Relaxed structures: P4/nmm ThOTe(001) on F-43m GaAs(110)

4 cells of ThOTe(001) on 3 of GaAs(110), with [110] along [001]; the film is strained by +2.6% and −3.3% in the plane and +1.2% along its normal. The learned potential PET-MAD placed the film on the substrate, for up to three pairs of terminations. DFT then relaxed up to 6 Å on each side of the interface, with the rest of the substrate held and the rest of the film rigid, and the same atoms of each slab alone.

The interface (36 As, 36 Ga, 24 O, 24 Te and 24 Th atoms), relaxed in r2SCAN+rVV10:
144
Lattice="0 5.6497 0 -11.9848 0 0 0 0 60.48" pbc="T T F"
As -7.998 1.229 6.756
As -4.003 1.229 6.756
As -0.008 1.229 6.756
Ga -9.995 2.421 7.425
Ga -6 2.421 7.425
Ga -2.005 2.421 7.425
Ga -7.991 0.015 8.909
Ga -3.996 0.015 8.909
Ga -0.001 0.015 8.909
As -9.99 4.246 9.009
As -5.995 4.246 9.009
As -2 4.246 9.009
As -7.991 1.387 10.975
As -3.996 1.387 10.975
As -0.001 1.387 10.975
Ga -9.987 2.811 11.007
Ga -5.992 2.811 11.007
Ga -1.998 2.811 11.007
Ga -7.99 0 12.989
Ga -3.995 0 12.989
Ga 0 0 12.989
As -9.987 4.237 12.989
As -5.992 4.237 12.989
As -1.997 4.237 12.989
As -7.99 1.412 14.986
As -3.995 1.412 14.986
As 0 1.412 14.986
Ga -9.987 2.825 14.986
Ga -5.992 2.825 14.986
Ga -1.997 2.825 14.986
Ga -7.99 0 16.984
Ga -3.995 0 16.984
Ga 0 0 16.984
As -9.987 4.237 16.984
As -5.992 4.237 16.984
As -1.997 4.237 16.984
As -7.99 1.412 18.981
As -3.995 1.412 18.981
As 0 1.412 18.981
Ga -9.987 2.825 18.981
Ga -5.992 2.825 18.981
Ga -1.997 2.825 18.981
Ga -7.99 0 20.979
Ga -3.995 0 20.979
Ga 0 0 20.979
As -9.987 4.237 20.979
As -5.992 4.237 20.979
As -1.997 4.237 20.979
As -7.99 1.412 22.976
As -3.995 1.412 22.976
As 0 1.412 22.976
Ga -9.987 2.825 22.976
Ga -5.992 2.825 22.976
Ga -1.997 2.825 22.976
Ga 0 5.631 24.949
As -9.985 4.218 24.986
As -5.992 4.214 24.999
As -1.999 4.217 24.987
Ga -7.985 5.64 24.96
Ga -3.999 5.641 24.961
As -7.992 1.429 26.963
As -3.991 1.431 26.964
As 0.001 1.403 26.955
Ga -9.998 2.839 27.034
Ga -1.985 2.84 27.036
Ga -5.992 2.851 27.067
Ga 0.001 5.228 28.538
Ga -8.001 5.256 28.547
Ga -3.982 5.259 28.548
As -9.988 4.029 29.191
As -1.996 4.032 29.193
As -5.991 4.088 29.212
Te -0.056 2.332 32.546
Te -6.051 2.317 32.596
Te -9.025 5.175 32.588
Te -3.075 5.174 32.583
Th -9.044 2.337 34.176
Th -3.056 2.337 34.174
Th -6.05 5.159 34.184
Th -0.057 5.162 34.168
O -10.549 0.925 35.443
O -1.551 0.925 35.441
O -10.548 3.75 35.437
O -4.547 3.747 35.45
O -1.551 3.75 35.436
O -7.551 0.922 35.462
O -4.546 0.922 35.46
O -7.551 3.747 35.451
Th -6.049 2.333 36.727
Th -0.057 2.336 36.723
Th -9.046 5.162 36.726
Th -3.053 5.162 36.726
Te -9.045 2.335 38.231
Te -3.053 2.335 38.231
Te -6.049 5.16 38.231
Te -0.057 5.16 38.231
Te -6.052 2.334 40.403
Te -0.059 2.334 40.403
Te -9.048 5.159 40.403
Te -3.055 5.159 40.403
Th -9.047 2.333 41.913
Th -3.055 2.333 41.913
Th -6.051 5.158 41.913
Th -0.059 5.158 41.913
O -10.544 0.922 43.196
O -7.548 0.924 43.196
O -4.552 0.922 43.196
O -1.556 0.924 43.196
O -10.544 3.749 43.196
O -7.548 3.747 43.196
O -4.552 3.749 43.196
O -1.556 3.747 43.196
Th -6.048 2.336 44.478
Th -0.056 2.336 44.478
Th -9.045 5.161 44.478
Th -3.052 5.161 44.478
Te -9.045 2.335 45.989
Te -3.053 2.335 45.989
Te -6.049 5.16 45.989
Te -0.057 5.16 45.989
Te -6.052 2.334 48.162
Te -0.059 2.334 48.162
Te -9.048 5.159 48.162
Te -3.055 5.159 48.162
Th -9.052 2.334 49.654
Th -3.059 2.334 49.654
Th -6.056 5.159 49.654
Th -0.063 5.159 49.654
O -10.545 0.923 50.925
O -7.548 0.923 50.926
O -4.552 0.923 50.925
O -1.556 0.923 50.926
O -10.545 3.748 50.926
O -7.548 3.748 50.925
O -4.552 3.748 50.926
O -1.556 3.748 50.925
Th -6.053 2.334 52.173
Th -0.061 2.334 52.173
Th -9.049 5.159 52.173
Th -3.057 5.159 52.173
Te -9.048 2.334 53.743
Te -3.055 2.334 53.743
Te -6.052 5.159 53.743
Te -0.059 5.159 53.743

The strained slab of P4/nmm ThOTe(001) alone (24 O, 24 Te and 24 Th atoms), relaxed in r2SCAN+rVV10:
72
Lattice="0 5.6497 0 -11.9848 0 0 0 0 34.56" pbc="T T F"
Te -6.049 2.33 6.663
Te -0.056 2.33 6.663
Te -9.045 5.155 6.663
Te -3.053 5.155 6.663
Th -9.046 2.33 8.266
Th -3.053 2.33 8.265
Th -6.05 5.155 8.265
Th -0.057 5.155 8.266
O -10.543 0.917 9.534
O -7.546 0.917 9.534
O -4.551 0.917 9.534
O -1.554 0.917 9.534
O -10.543 3.742 9.534
O -7.547 3.742 9.534
O -4.55 3.742 9.535
O -1.554 3.742 9.534
Th -6.048 2.329 10.815
Th -0.056 2.329 10.816
Th -9.045 5.154 10.816
Th -3.053 5.154 10.816
Te -9.044 2.329 12.317
Te -3.052 2.329 12.317
Te -6.048 5.154 12.317
Te -0.056 5.154 12.317
Te -6.051 2.329 14.489
Te -0.058 2.329 14.489
Te -9.047 5.153 14.489
Te -3.054 5.153 14.489
Th -9.046 2.327 15.999
Th -3.054 2.327 15.999
Th -6.05 5.152 15.999
Th -0.058 5.152 15.999
O -10.543 0.916 17.282
O -7.547 0.919 17.282
O -4.551 0.916 17.282
O -1.555 0.919 17.282
O -10.543 3.743 17.282
O -7.547 3.741 17.282
O -4.551 3.743 17.282
O -1.555 3.741 17.282
Th -6.047 2.33 18.564
Th -0.055 2.33 18.564
Th -9.044 5.155 18.564
Th -3.051 5.155 18.564
Te -9.044 2.329 20.076
Te -3.052 2.329 20.076
Te -6.048 5.154 20.076
Te -0.056 5.154 20.076
Te -6.051 2.329 22.248
Te -0.058 2.329 22.248
Te -9.047 5.153 22.248
Te -3.054 5.153 22.248
Th -9.051 2.328 23.74
Th -3.058 2.328 23.74
Th -6.055 5.153 23.74
Th -0.062 5.153 23.74
O -10.544 0.917 25.011
O -7.547 0.917 25.013
O -4.551 0.917 25.011
O -1.555 0.917 25.013
O -10.544 3.742 25.013
O -7.547 3.742 25.011
O -4.551 3.742 25.013
O -1.555 3.742 25.011
Th -6.052 2.329 26.259
Th -0.06 2.329 26.259
Th -9.048 5.154 26.259
Th -3.056 5.154 26.259
Te -9.047 2.328 27.829
Te -3.054 2.328 27.829
Te -6.051 5.153 27.829
Te -0.058 5.153 27.829
